Relaxed structures from a DFT study of the aqueous equilibrium [Zn(OH)2(H2O)3] ⇌ [Zn(OH)3(H2O)]⁻ + H2O + H⁺

They can include metastable forms and fragments. Learned potentials proposed many of the starting structures.

A dissolved species (6 H, 4 O and 1 Zn atoms, singlet), relaxed in B3LYP-D4 in a continuum of water:
11
pbc="F F F"
Zn 0.479 -0.03 -0.335
O -0.008 0.742 1.598
O -1.466 -0.723 -0.829
O 0.649 1.49 -1.459
O 1.42 -1.626 0.085
H 1.573 1.768 -1.529
H 2.304 -1.62 -0.307
H -2.167 -0.051 -0.791
H -0.307 0.074 2.236
H -0.693 1.431 1.607
H -1.783 -1.456 -0.276

A dissolved species (4 H, 3 O and 1 Zn atoms, singlet), relaxed in B3LYP-D4 in a continuum of water:
8
pbc="F F F"
Zn 0.387 -0.227 -0.137
O -1.079 1.027 0.667
O 0.469 -1.571 1.135
O 0.865 0.664 -1.689
H -1.724 0.609 1.262
H -1.597 1.555 0.037
H 1.126 -2.241 0.899
H 1.553 0.184 -2.173

A dissolved species (8 H, 5 O and 1 Zn atoms, singlet), relaxed in B3LYP-D4 in a continuum of water:
14
pbc="F F F"
Zn -0.201 0.279 0.376
O 1.602 1.67 0.562
O 0.336 -0.552 2.02
O 0.858 -0.684 -1.254
O -1.908 -1.224 0.028
O -1.33 1.636 -0.375
H 1.241 -1.536 -0.988
H 2.39 1.209 0.893
H -0.87 2.487 -0.38
H -0.288 -1.252 2.258
H 0.272 -0.897 -1.999
H -2.381 -1.05 -0.801
H 1.877 2.054 -0.285
H -1.596 -2.14 -0.053

A dissolved species (6 H, 4 O and 1 Zn atoms, singlet), relaxed in B3LYP-D4 in a continuum of water:
11
pbc="F F F"
Zn -0.562 -0.43 0.385
O -0.005 -2.118 1.055
O 0.841 1.019 1.074
O 0.014 -0.367 -1.669
O -2.286 0.359 0.508
H -2.27 1.259 0.153
H 0.703 1.911 0.713
H -0.049 0.509 -2.085
H 0.921 -2.282 0.826
H 1.769 0.806 0.881
H 0.923 -0.666 -1.84

A dissolved species (8 H, 5 O and 1 Zn atoms, singlet), relaxed in B3LYP-D4 in a continuum of water:
14
pbc="F F F"
Zn 0.278 0.282 -0.122
O 1.333 -0.067 1.859
O -0.087 2.091 0.421
O -1.115 0.292 -1.935
O -1.257 -1.02 0.655
O 1.573 -0.699 -1.153
H -1.694 -1.54 -0.039
H -0.601 0.287 -2.758
H 2.384 -0.821 -0.639
H 1.559 -0.994 2.035
H -0.591 2.55 -0.265
H 0.811 0.214 2.627
H -0.936 -1.67 1.301
H -1.656 1.096 -1.987

A dissolved species with 12 outer waters (30 H, 16 O and 1 Zn atoms, singlet), relaxed in B3LYP-D4 in a continuum of water:
47
pbc="F F F"
Zn 1.607 -0.608 0.013
O 1.171 -0.38 1.997
O -0.19 -1.461 -0.617
O 1.875 1.082 -0.88
O 2.721 -2.177 -0.288
H 2.711 1.491 -0.614
H 3.542 -2.169 0.224
H -0.977 -1.063 -0.146
H 0.711 -1.211 2.312
H 0.508 0.357 2.1
H -0.141 -2.414 -0.375
O -0.27 4.991 1.016
H -0.861 5.626 0.585
H -0.242 4.208 0.413
O -0.033 -2.687 2.67
H 0.251 -3.235 1.904
H -1.003 -2.565 2.537
O 0.802 -3.874 0.3
H 1.65 -3.38 0.08
H 0.886 -4.767 -0.065
O 1.914 0.301 -3.456
H 1.94 0.662 -2.526
H 2.336 -0.584 -3.364
O 3.077 -2.2 -2.932
H 2.541 -2.935 -3.264
H 2.971 -2.231 -1.935
O -1.093 3.874 3.393
H -2.021 4.092 3.567
H -0.861 4.371 2.569
O -2.204 1.336 -1.833
H -1.7 0.726 -2.437
H -2.904 1.735 -2.37
O -0.715 -0.483 -3.187
H 0.193 -0.145 -3.397
H -0.568 -0.986 -2.358
O -0.69 1.548 1.955
H -0.485 2.02 1.106
H -0.887 2.27 2.596
O -0.168 2.686 -0.464
H 0.636 2.111 -0.66
H -0.905 2.311 -0.997
O -2.248 -0.17 0.495
H -1.806 0.454 1.12
H -2.437 0.366 -0.309
O -2.749 -2.276 2.214
H -2.722 -1.577 1.523
H -3.164 -3.04 1.784

A dissolved species with 12 outer waters (30 H, 16 O and 1 Zn atoms, singlet), relaxed in B3LYP-D4 in a continuum of water:
47
pbc="F F F"
Zn 0.425 -0.086 0.343
O -0.2 0.285 2.263
O -1.375 -0.669 -0.49
O 0.86 1.609 -0.481
O 1.601 -1.616 0.403
H 1.727 1.593 -0.91
H 2.415 -1.427 -0.107
H -2.069 0.04 -0.443
H -0.567 -0.533 2.681
H -0.911 0.985 2.268
H -1.719 -1.487 -0.029
O -1.926 -2.984 0.709
H -1.148 -3.396 0.265
H -1.617 -2.791 1.623
O 3.743 -0.859 -1.321
H 3.123 -0.73 -2.082
H 4.333 -1.576 -1.597
O -0.888 5.242 -0.925
H -0.239 5.808 -1.37
H -0.391 4.811 -0.186
O -2.946 1.508 -0.428
H -2.36 1.993 -1.079
H -3.846 1.543 -0.785
O -1.908 2.334 2.028
H -2.388 2.097 1.203
H -1.179 2.924 1.725
O 1.894 -0.416 -3.292
H 1.095 -0.984 -3.132
H 2.18 -0.628 -4.193
O 0.376 -3.65 -0.683
H 0.923 -4.447 -0.626
H 0.912 -2.902 -0.258
O 1.714 -2.824 2.724
H 2.316 -2.348 3.315
H 1.757 -2.332 1.843
O -0.863 -2.191 3.157
H -1.189 -2.415 4.041
H 0.086 -2.495 3.12
O 0.283 3.692 0.996
H 0.608 2.9 0.459
H 1.01 3.943 1.585
O -1.107 2.636 -1.996
H -0.341 2.23 -1.499
H -1.066 3.588 -1.757
O -0.318 -1.93 -2.764
H -0.802 -1.37 -2.122
H -0.021 -2.679 -2.199

A dissolved species with 12 outer waters (32 H, 17 O and 1 Zn atoms, singlet), relaxed in B3LYP-D4 in a continuum of water:
50
pbc="F F F"
Zn 0.593 0.005 0.962
O 2.558 1.034 1.306
O 0.914 -0.95 2.642
O 1.47 -0.769 -0.819
O -1.121 -1.331 0.433
O -0.371 1.653 0.588
H 1.891 -1.643 -0.609
H 3.156 0.331 1.627
H 0.12 2.413 0.932
H 0.334 -1.721 2.726
H 0.753 -0.935 -1.473
H -1.206 -1.278 -0.541
H 2.898 1.288 0.414
H -0.786 -2.251 0.61
O 1.575 3.263 -2.591
H 1.706 3.298 -3.551
H 0.697 2.818 -2.466
O -0.001 -3.74 0.946
H 0.931 -3.6 0.654
H -0.323 -4.489 0.422
O 2.563 -3.023 0.171
H 3.217 -3.587 -0.267
H 3.02 -2.601 0.945
O 0.578 0.83 4.602
H 0.705 0.144 3.884
H 1.422 0.852 5.074
O -3.007 1.996 0.892
H -2.016 1.869 0.834
H -3.366 1.081 0.926
O -3.842 -0.697 0.693
H -3.943 -0.615 -0.284
H -2.917 -1.015 0.781
O 3.409 -1.546 2.263
H 2.443 -1.39 2.534
H 3.87 -1.873 3.048
O -0.693 1.886 -1.997
H -0.548 1.821 -0.996
H -1.608 2.229 -2.083
O 3.196 1.371 -1.354
H 2.629 0.571 -1.38
H 2.661 2.067 -1.804
O -3.427 2.444 -1.737
H -4.012 3.191 -1.929
H -3.351 2.39 -0.744
O -0.873 -0.758 -2.331
H -0.782 -1.059 -3.247
H -0.797 0.239 -2.344
O -3.76 -0.314 -2.09
H -3.736 0.669 -2.072
H -2.822 -0.569 -2.202

A dissolved species with 12 outer waters (32 H, 17 O and 1 Zn atoms, singlet), relaxed in B3LYP-D4 in a continuum of water:
50
pbc="F F F"
Zn -0.469 1.07 0.655
O 1.151 2.262 -0.267
O 0.609 0.864 2.262
O -0.306 -0.565 -0.601
O -2.245 -0.039 1.728
O -1.799 2.216 -0.238
H -0.168 -1.444 -0.152
H 1.977 2.165 0.261
H -1.765 3.129 0.079
H 0.06 0.937 3.06
H -1.1 -0.653 -1.199
H -3.033 0.155 1.174
H 1.378 2.111 -1.211
H -2.171 -1.026 1.748
O 0.388 -2.884 0.551
H 0.952 -3.196 -0.194
H 1.004 -2.432 1.195
O 3.048 1.787 1.67
H 2.182 1.466 2.047
H 3.445 0.989 1.265
O -1.295 1.947 -2.805
H -1.78 2.613 -3.314
H -1.485 2.147 -1.83
O 3.795 -0.564 0.299
H 4.649 -0.964 0.079
H 3.259 -0.578 -0.535
O 1.935 -1.46 2.212
H 2.673 -1.227 1.609
H 1.403 -0.611 2.271
O -1.719 1.073 4.189
H -2.023 0.648 3.352
H -1.812 0.385 4.865
O 2.118 -0.629 -1.863
H 1.234 -0.573 -1.424
H 2.119 0.159 -2.444
O 2.058 -3.408 -1.622
H 1.638 -3.859 -2.37
H 2.145 -2.472 -1.905
O -2.437 -0.526 -2.237
H -2.096 0.3 -2.65
H -3.126 -0.195 -1.619
O -2.041 -2.766 1.793
H -2.754 -3.185 1.288
H -1.219 -2.952 1.284
O -3.959 0.779 -0.272
H -4.801 1.256 -0.288
H -3.225 1.476 -0.273
O 1.414 1.825 -3.012
H 1.767 2.545 -3.554
H 0.425 1.905 -3.058

A dissolved species with 12 outer waters (34 H, 18 O and 1 Zn atoms, singlet), relaxed in B3LYP-D4 in a continuum of water:
53
pbc="F F F"
Zn 0.031 -0.389 0.158
O 1.793 1.018 -0.144
O 1.139 -1.45 1.445
O 0.718 -1.672 -1.537
O -1.708 -1.854 0.523
O -1.056 0.663 -1.165
H 1.64 -2.023 -1.449
H 2.595 0.514 0.123
H -1.066 1.597 -0.909
H 0.834 -1.296 2.35
H 0.67 -1.151 -2.367
H -2.489 -1.469 0.063
H 1.957 1.349 -1.063
H -1.488 -2.697 0.055
O -0.873 0.779 1.876
H -1.116 0.09 2.536
H -1.738 1.197 1.614
O 0.148 0.281 -3.404
H -0.443 0.274 -4.17
H -0.419 0.498 -2.582
O -3.249 1.881 1.138
H -2.96 2.635 0.569
H -3.528 1.19 0.498
O -0.078 4.859 0.742
H 0.573 5.223 0.124
H 0.375 4.085 1.171
O 1.093 2.702 1.909
H 0.345 2.098 2.119
H 1.501 2.23 1.147
O -3.459 -0.181 -0.737
H -2.55 0.18 -1.025
H -3.991 -0.281 -1.54
O 1.405 -3.989 0.907
H 1.624 -4.493 1.705
H 1.274 -3.025 1.2
O 3.134 -2.855 -0.992
H 3.497 -2.157 -0.402
H 2.658 -3.444 -0.365
O -0.691 -3.99 -0.883
H -0.013 -4.204 -0.201
H -0.257 -3.256 -1.37
O -1.63 -1.514 3.242
H -2.516 -1.501 3.634
H -1.764 -1.79 2.304
O 2.219 1.864 -2.706
H 2.007 2.801 -2.828
H 1.466 1.369 -3.117
O 3.566 -0.813 0.842
H 2.662 -1.086 1.224
H 4.17 -0.708 1.591
O -2.361 3.963 -0.444
H -1.502 4.285 -0.067
H -2.149 3.666 -1.342

A dissolved species with 12 outer waters (34 H, 18 O and 1 Zn atoms, singlet), relaxed in B3LYP-D4 in a continuum of water:
53
pbc="F F F"
Zn -0.011 0.196 -0.519
O 1.776 1.475 -0.089
O 0.62 -1.171 0.817
O 1.052 -1.043 -2.104
O -1.777 -0.949 -1.134
O -0.596 1.601 -1.857
H 2.019 -1.088 -1.904
H 2.327 0.997 0.569
H -0.36 2.473 -1.511
H 0.656 -2.05 0.412
H 0.996 -0.531 -2.936
H -2.545 -0.387 -1.348
H 2.336 1.59 -0.889
H -2.083 -1.727 -0.611
O -1.069 1.238 1.168
H -1.172 0.551 1.871
H -1.979 1.581 0.979
O 2.737 -0.201 1.908
H 1.961 -0.705 1.477
H 3.515 -0.772 1.827
O 0.936 1.106 -3.869
H 0.271 1.381 -3.143
H 0.592 1.43 -4.714
O -3.576 2.145 0.597
H -3.638 3.11 0.659
H -3.552 1.946 -0.375
O -2.26 -3.278 0.19
H -2.309 -3.247 1.182
H -2.999 -3.836 -0.095
O 3.194 1.635 -2.476
H 2.446 1.541 -3.121
H 3.725 2.389 -2.773
O -2.289 -3.106 2.912
H -3.174 -2.918 3.259
H -1.772 -2.269 3.05
O 0.281 -3.603 -1.056
H -0.616 -3.528 -0.667
H 0.415 -2.774 -1.556
O 1.308 0.591 4.175
H 0.991 1.449 3.811
H 1.92 0.265 3.476
O -3.166 1.339 -1.934
H -2.163 1.521 -1.989
H -3.556 1.632 -2.77
O 0.399 2.895 2.829
H -0.157 2.391 2.187
H -0.226 3.446 3.324
O 3.756 -0.916 -1.617
H 4.28 -1.429 -2.25
H 3.757 0.004 -1.968
O -0.811 -0.854 2.926
H -0.173 -0.449 3.553
H -0.237 -1.084 2.114

A dissolved species (3 H, 3 O and 1 Zn atoms, charge -1, singlet), relaxed in B3LYP-D4 in a continuum of water:
7
pbc="F F F"
Zn -0.15 -0.006 -0.138
O -0.212 -1.915 -0.112
O -1.385 0.816 -1.34
O 1.02 1.074 0.916
H 0.429 -2.262 0.524
H -1.295 1.779 -1.307
H 1.593 0.513 1.458

A dissolved species (5 H, 4 O and 1 Zn atoms, charge -1, singlet), relaxed in B3LYP-D4 in a continuum of water:
10
pbc="F F F"
Zn 0.559 0.119 -0.124
O 0.685 -1.808 -0.344
O 1.123 1.215 -1.625
O -1.664 0.348 -0.221
O 0.928 0.992 1.573
H -2.098 -0.52 -0.191
H 0.605 -2.243 0.517
H 0.773 0.374 2.302
H 1.093 0.699 -2.442
H -2.004 0.823 0.555

A dissolved species with 12 outer waters (29 H, 16 O and 1 Zn atoms, charge -1, singlet), relaxed in B3LYP-D4 in a continuum of water:
46
pbc="F F F"
Zn -0.811 -0.619 -0.108
O -0.566 -2.574 0.027
O -0.034 0.339 -1.598
O -2.909 -0.492 -0.331
O -0.501 0.197 1.657
H -3.234 -1.407 -0.145
H -0.19 -2.744 0.906
H -1.317 0.613 1.973
H 0.327 -0.251 -2.288
H -3.23 0.092 0.404
O -1.063 2.751 -1.959
H -0.717 1.813 -1.886
H -0.254 3.3 -1.865
O 0.4 -1.935 2.909
H -0.05 -2.077 3.755
H -0.018 -1.106 2.512
O 1.902 1.296 1.92
H 0.963 0.952 1.854
H 2.397 0.541 2.303
O -3.136 -3.205 0.02
H -2.137 -3.078 0.07
H -3.399 -3.514 0.9
O 3.719 -0.269 -2.16
H 4.121 -0.892 -1.536
H 3.238 0.389 -1.593
O 2.181 1.523 -0.796
H 2.177 1.447 0.192
H 1.323 1.072 -1.082
O 3.002 -1.094 2.986
H 2.083 -1.463 3.043
H 3.294 -1.006 3.906
O 1.444 -1.406 -3.39
H 1.247 -2.237 -2.894
H 2.275 -1.064 -2.989
O -2.518 3.438 0.208
H -3.237 3.994 -0.127
H -1.999 3.167 -0.6
O 1.433 4.033 -1.55
H 1.412 4.601 -0.765
H 1.78 3.161 -1.225
O -3.385 1.302 1.63
H -4.276 1.482 1.965
H -3.119 2.118 1.127
O 0.84 -3.651 -1.896
H 0.288 -3.262 -1.141
H 0.254 -4.276 -2.346

A dissolved species with 12 outer waters (29 H, 16 O and 1 Zn atoms, charge -1, singlet), relaxed in B3LYP-D4 in a continuum of water:
46
pbc="F F F"
Zn 0.268 -0.485 -0.49
O -0.299 -2.332 -0.757
O 1.364 0.268 -1.929
O -1.607 0.525 -0.747
O 0.778 0.146 1.284
H -2.254 -0.209 -0.91
H -0.084 -2.913 -0.001
H 0.763 -0.567 1.948
H 1.292 -0.269 -2.731
H -1.805 0.898 0.146
O 2.824 1.809 1.18
H 2.076 1.145 1.276
H 3.289 1.519 0.363
O 0.102 -2.944 -3.266
H 0.174 -3.903 -3.375
H 0 -2.79 -2.271
O -1.478 1.383 1.845
H -0.566 0.978 1.691
H -1.326 2.354 1.923
O 0.222 -1.843 3.339
H 0.696 -1.93 4.179
H -0.628 -1.38 3.555
O 3.845 0.856 -1.256
H 4.126 1.576 -1.839
H 2.916 0.616 -1.565
O 0.298 -3.933 1.565
H -0.43 -4.545 1.754
H 0.223 -3.229 2.254
O -2.11 -0.461 3.732
H -1.953 0.306 3.122
H -2.187 -0.073 4.616
O -2.343 -2.01 -4.07
H -2.203 -1.138 -4.47
H -1.434 -2.343 -3.855
O -0.901 4.086 1.816
H -0.098 4.024 1.229
H -0.573 4.452 2.651
O -2.865 -1.835 -1.292
H -2.839 -1.862 -2.273
H -1.946 -2.143 -1.035
O 0.572 2.765 -2.266
H 0.872 1.807 -2.192
H 1.13 3.153 -2.956
O 1.255 3.842 0.195
H 1.848 3.144 0.574
H 0.995 3.487 -0.689

A dissolved species with 12 outer waters (29 H, 16 O and 1 Zn atoms, charge -1, singlet), relaxed in B3LYP-D4 in a continuum of water:
46
pbc="F F F"
Zn -0.158 -0.671 0.286
O 0.89 -2.332 0.093
O -0.917 -0.049 -1.423
O -1.762 -1.237 1.47
O 0.717 0.803 1.225
H -2.428 -1.793 0.984
H 0.621 -2.982 0.758
H 1.393 0.499 1.858
H -0.199 -0.051 -2.085
H -2.257 -0.471 1.865
O -1.88 2.372 -1.143
H -1.528 1.433 -1.283
H -2.836 2.311 -1.281
O 3.34 0.234 -1.676
H 3.408 -0.423 -0.945
H 2.897 1.017 -1.267
O 2.94 -0.256 2.784
H 3.195 -0.748 1.965
H 3.617 0.429 2.885
O -2.267 -2.088 -2.291
H -2.8 -1.837 -3.059
H -1.79 -1.24 -1.983
O 3.348 -1.594 0.424
H 2.403 -1.957 0.299
H 3.941 -2.359 0.379
O 1.92 2.307 -0.551
H 1.461 1.75 0.159
H 2.426 2.973 -0.065
O -1.144 2.626 1.495
H -1.455 2.621 0.556
H -0.396 1.95 1.491
O -3.011 0.933 2.495
H -2.358 1.625 2.203
H -2.992 0.955 3.463
O 1.268 -0.602 -3.322
H 2.029 -0.35 -2.746
H 1.039 -1.522 -3.056
O 0.394 -3.13 -2.405
H 0.59 -2.893 -1.451
H -0.556 -2.914 -2.5
O -3.434 -2.805 0.036
H -4.354 -2.503 0.06
H -3.105 -2.57 -0.872
O 0.249 4.967 1.849
H -0.174 5.433 2.585
H -0.283 4.139 1.737
